Relaxed point defects in Mg2WO5 (Cmcm)

Each is one defect in a periodic cell, named by the atoms that it adds and removes. Nearby atoms may have rearranged, and its site needn't be the most stable one. Unless it was free, the lattice is the bulk crystal's, which may come from another functional.

O in place of one W atom (Mg20O51W9, charge -3, atomic moments summing to 0.9 μB), loosely relaxed in r2SCAN:
80
Lattice="0 0 -10.0063 0 10.0612 0 9.5091 5.0306 0" pbc="T T T"
O 0.004 6.923 -9.459
Mg 0.001 1.592 -9.432
Mg 5.728 6.421 -9.41
Mg 3.786 11.452 -9.408
Mg 1.832 6.482 -9.349
Mg 7.684 11.518 -9.347
O 1.892 2.009 -9.103
O 3.852 7.026 -9.149
O 7.618 7.048 -9.107
O 5.664 12.054 -9.139
O 5.75 4.542 -8.766
O 1.961 4.556 -8.76
O 3.757 9.57 -8.764
O 7.549 9.592 -8.76
O 9.495 14.815 -8.641
O 3.79 2.712 -7.506
W 1.96 3.219 -7.506
W 5.824 3.161 -7.507
O 2.016 7.587 -7.51
O 5.722 7.735 -7.507
O 9.507 7.853 -7.506
W 3.699 8.186 -7.507
W 7.555 8.253 -7.506
O 0.056 9.068 -7.506
O 7.514 12.65 -7.509
O 9.448 14.815 -6.377
O 7.549 9.593 -6.255
O 5.752 4.542 -6.247
O 1.967 4.553 -6.25
O 3.758 9.569 -6.248
O 1.891 2.005 -5.913
O 3.852 7.028 -5.865
O 7.616 7.053 -5.902
O 5.663 12.056 -5.875
Mg 1.831 6.482 -5.666
Mg 7.686 11.52 -5.667
Mg 0 1.593 -5.581
Mg 5.727 6.422 -5.604
O 0.004 6.924 -5.555
Mg 3.787 11.451 -5.605
Mg 9.505 13.58 -4.56
Mg 1.902 3.646 -4.413
Mg 5.675 3.574 -4.448
Mg 3.833 8.603 -4.446
Mg 7.61 8.678 -4.42
O 0.003 3.048 -4.035
O 3.761 3.025 -4.045
O 1.939 8.14 -3.971
O 5.754 8.061 -4.036
O 7.571 13.167 -3.978
O 2.001 5.525 -3.773
O 5.683 5.473 -3.773
O 9.506 5.465 -3.83
O 3.826 10.502 -3.771
O 7.504 10.555 -3.773
O 1.874 2.116 -2.505
W 9.496 6.746 -2.504
W 5.67 6.81 -2.503
W 1.87 6.859 -2.504
O 7.635 7.143 -2.504
O 3.845 7.233 -2.501
W 3.81 11.839 -2.503
W 7.599 11.89 -2.504
O 9.5 12.125 -2.501
O 5.654 12.27 -2.501
O -0.001 0.433 -1.177
O 2 5.524 -1.233
O 5.686 5.472 -1.235
O 3.825 10.501 -1.236
O 7.508 10.554 -1.233
O 0.003 3.048 -0.972
O 3.76 3.026 -0.963
O 1.94 8.137 -1.031
O 5.755 8.06 -0.969
O 7.574 13.165 -1.025
Mg 1.901 3.646 -0.591
Mg 5.675 3.573 -0.56
Mg 3.835 8.602 -0.56
Mg 7.612 8.677 -0.589
Mg 0.001 8.551 -0.445

O in place of one W atom (Mg20O51W9, charge +3, atomic moments summing to 2.5 μB), loosely relaxed in r2SCAN:
80
Lattice="0 0 -10.0063 0 10.0612 0 9.5091 5.0306 0" pbc="T T T"
Mg 0.071 1.648 -9.53
Mg 5.82 6.454 -9.457
Mg 3.748 11.457 -9.462
Mg 1.929 6.585 -9.368
Mg 7.395 11.427 -9.415
O 3.902 7.104 -9.181
O 7.713 7.039 -9.09
O 1.939 2.104 -9.011
O 5.567 12.107 -8.992
O 5.94 4.583 -8.794
O 1.768 4.697 -8.807
O 7.431 9.561 -8.775
O 9.368 11.969 -8.677
O 3.767 9.625 -8.606
O 0.369 10.008 -8.117
O 8.968 12.673 -7.555
O 3.74 3.333 -7.513
W 1.762 3.428 -7.507
W 5.536 3.351 -7.507
O 2.041 7.563 -7.51
O 5.727 7.616 -7.498
O 9.466 7.998 -7.496
W 3.754 8.073 -7.504
W 7.505 8.254 -7.503
O 7.557 12.361 -7.49
O 0.364 10.012 -6.89
O 3.773 9.627 -6.402
O 5.922 4.594 -6.224
O 1.789 4.699 -6.212
O 7.473 9.576 -6.242
O 9.388 12.136 -6.061
O 1.951 2.106 -6
O 5.582 12.111 -6.023
O 7.701 7.04 -5.914
O 3.887 7.111 -5.826
Mg 1.893 6.594 -5.653
Mg 5.806 6.465 -5.558
Mg 7.435 11.453 -5.588
Mg 0.07 1.654 -5.508
Mg 3.764 11.457 -5.543
Mg 5.684 3.613 -4.432
Mg 1.959 3.657 -4.423
Mg 7.633 8.612 -4.421
Mg 3.823 8.556 -4.319
Mg 9.441 13.594 -4.282
O 1.85 8.045 -4.127
O 7.551 13.027 -4.066
O 0.058 3.037 -4.004
O 3.809 2.974 -4.014
O 5.759 8.039 -4.028
O 0.002 0.43 -3.864
O 1.903 5.516 -3.764
O 5.604 5.478 -3.766
O 3.84 10.451 -3.787
O 7.653 10.478 -3.767
O 1.908 2.013 -2.522
W 1.899 6.823 -2.512
W 5.714 6.805 -2.502
W 9.508 6.775 -2.525
O 7.629 7.086 -2.518
O 3.766 7.321 -2.491
W 3.784 11.78 -2.495
W 7.558 11.781 -2.497
O 5.717 12.144 -2.451
O 9.492 12.344 -2.533
O 5.656 5.463 -1.25
O 0.009 0.455 -1.163
O 1.909 5.518 -1.248
O 3.798 10.444 -1.21
O 7.678 10.467 -1.233
O 0.056 3.033 -1.03
O 3.792 2.979 -0.985
O 5.759 8.034 -0.977
O 1.821 8.026 -0.852
O 7.609 12.992 -0.866
Mg 9.457 13.644 -0.911
Mg 3.814 8.549 -0.68
Mg 5.704 3.587 -0.582
Mg 1.943 3.662 -0.591
Mg 7.637 8.603 -0.59
